Relaxed surfaces of HgCu2O4 (C2/m)

Miller indices refer to the conventional cell with roughly a = 6.1 Å, b = 5.5 Å, c = 5.7 Å, beta = 101.3°. A slab's termination, or an adsorbate's site, needn't be the most stable one. Unless it was free, the lattice is the bulk crystal's, which may come from another functional.

A (20-1) slab (8 Cu, 4 Hg and 16 O atoms), relaxed in r2SCAN:
28
Lattice="5.3857 0 0 2.6928 5.8555 0 0 0 24.8144" pbc="T T F"
O 5.386 5.122 7.088
O 2.693 5.123 7.202
Cu 4.036 4.102 7.79
Cu 6.735 4.102 7.79
Hg 2.693 1.144 7.862
O 5.386 3.049 8.386
O 2.693 3.076 8.492
O 5.386 0.318 10.14
O 2.693 0.297 10.174
Hg 5.386 2.267 10.835
Cu 4.038 5.187 10.886
Cu 6.733 5.187 10.886
O 2.693 4.228 11.61
O 5.386 4.186 11.613
O 2.693 1.412 13.201
O 5.386 1.37 13.204
Cu 1.345 0.411 13.928
Cu 4.04 0.411 13.928
Hg 2.693 3.331 13.979
O 5.386 5.3 14.64
O 2.693 5.28 14.674
O 5.386 2.522 16.322
O 2.693 2.549 16.429
Cu 1.343 1.496 17.024
Cu 4.042 1.496 17.024
Hg 5.386 4.454 16.952
O 5.386 0.475 17.612
O 2.693 0.476 17.726
